Relaxed structures: Pm-3m RbGeI3(110) on F-43m BP(110)

1 cell of RbGeI3(110) on 3 of BP(110), with [001] along [1-1-2]; the film is strained by −4.8% and −4.8% in the plane and +4.0% along its normal. The learned potential PET-MAD placed the film on the substrate, for up to three pairs of terminations. DFT then relaxed up to 6 Å on each side of the interface, with the rest of the substrate held and the rest of the film rigid, and the same atoms of each slab alone.

The interface (42 B, 6 Ge, 18 I, 42 P and 6 Rb atoms), relaxed in r2SCAN+rVV10:
114
Lattice="3.201 4.527 0 -6.4021 4.527 0 0 0 61.44" pbc="T T F"
P 0 1.087 6.801
P -3.201 5.614 6.801
P 0 5.614 6.801
B -1.599 2.029 7.272
B -4.801 6.556 7.272
B -1.599 6.556 7.272
B 0 0.004 8.52
P -4.801 3.427 8.543
P -1.6 3.427 8.543
P 1.601 3.427 8.543
B -3.201 4.531 8.52
B 0 4.531 8.52
P 0.001 1.128 10.14
P -3.2 5.655 10.14
P 0.001 5.655 10.14
B -1.599 2.262 10.153
B -4.801 6.789 10.153
B -1.6 6.789 10.153
B 0 0 11.746
P -4.802 3.395 11.746
P -1.601 3.395 11.746
P 1.601 3.395 11.746
B -3.201 4.527 11.746
B 0 4.527 11.746
P 0 1.132 13.347
B -1.6 2.264 13.347
B 1.6 2.263 13.347
P -3.201 5.659 13.347
P 0 5.659 13.347
B -1.601 6.79 13.347
B 0 0 14.947
P -4.802 3.395 14.947
P -1.601 3.395 14.947
P 1.601 3.395 14.947
B -3.201 4.527 14.947
B 0 4.527 14.947
P 0 1.132 16.548
B -1.6 2.264 16.548
B 1.6 2.263 16.548
P -3.201 5.659 16.548
P 0 5.659 16.548
B -1.601 6.79 16.548
B 0 0 18.149
P -4.802 3.395 18.149
P -1.601 3.395 18.149
P 1.601 3.395 18.149
B -3.201 4.527 18.149
B 0 4.527 18.149
P 0 1.132 19.749
B -1.6 2.264 19.749
B 1.6 2.263 19.749
P -3.201 5.659 19.749
P 0 5.659 19.749
B -1.601 6.79 19.749
B 0 0 21.349
P -4.802 3.395 21.349
P -1.601 3.395 21.349
P 1.601 3.395 21.349
B -3.201 4.527 21.349
B 0 4.527 21.349
P -3.2 5.663 22.947
P 0.003 1.128 22.963
B -1.599 2.26 22.951
B 1.6 2.266 22.951
P -0.003 5.661 22.951
B -1.6 6.795 22.953
B -3.199 4.525 24.542
B 0 4.514 24.541
P -4.798 3.394 24.566
P -1.602 3.387 24.557
P 1.598 3.392 24.557
B -3.201 9.048 24.572
B -1.595 2.226 26.145
P -3.212 5.713 26.147
P 0.009 1.12 26.194
B 1.574 2.27 26.154
P -0.002 5.666 26.16
B -1.585 6.792 26.171
B -3.241 4.319 27.407
B 0.051 4.276 27.455
B -3.195 8.967 27.709
P -1.618 3.387 27.771
P 1.623 3.311 27.86
P -1.584 7.855 27.878
I -0.023 0.805 29.894
Ge -2.257 2.513 30.034
I -1.027 4.652 31.074
Rb -4.07 6.948 32.162
I -4.113 3.493 33.524
I -1.011 1.308 33.577
Ge -5.743 4.638 35.687
Rb -0.942 4.638 35.687
I -4.143 6.901 35.687
I -0.942 1.243 37.829
I -4.143 3.506 37.829
Ge -2.542 2.374 39.971
I -0.942 4.638 39.971
Rb -4.143 6.901 39.971
I -0.942 1.243 42.113
I -4.143 3.506 42.113
Ge -5.743 4.638 44.255
Rb -0.942 4.638 44.255
I -4.143 6.901 44.255
I -0.942 1.243 46.397
I -4.143 3.506 46.397
Ge -2.542 2.374 48.539
I -0.942 4.638 48.539
Rb -4.143 6.901 48.539
I -4.292 3.606 50.609
I -0.971 1.266 50.697
Rb -0.91 4.618 52.318
Ge -5.275 4.305 53.159
I -4.287 6.999 53.462
I -3.373 2.966 54.553

The strained slab of Pm-3m RbGeI3(110) alone (6 Ge, 18 I and 6 Rb atoms), relaxed in r2SCAN+rVV10:
30
Lattice="3.201 4.527 0 -6.4021 4.527 0 0 0 38.4" pbc="T T F"
I -0.194 0.691 6.74
I -1.034 4.68 7.879
Ge -2.06 2.011 8.17
Rb -4.076 6.831 8.974
I -4.157 3.493 10.637
I -1.065 1.304 10.684
Ge -5.732 4.606 12.782
Rb -0.931 4.606 12.782
I -4.132 6.87 12.782
I -0.931 1.211 14.924
I -4.132 3.475 14.924
Ge -2.531 2.343 17.066
I -0.931 4.606 17.066
Rb -4.132 6.87 17.066
I -0.931 1.211 19.208
I -4.132 3.475 19.208
Ge -5.732 4.606 21.35
Rb -0.931 4.606 21.35
I -4.132 6.87 21.35
I -0.931 1.211 23.492
I -4.132 3.475 23.492
Ge -2.531 2.343 25.634
I -0.931 4.606 25.634
Rb -4.132 6.87 25.634
I -4.281 3.574 27.705
I -0.96 1.234 27.792
Rb -0.899 4.586 29.413
Ge -5.264 4.274 30.255
I -4.276 6.968 30.557
I -3.362 2.935 31.649
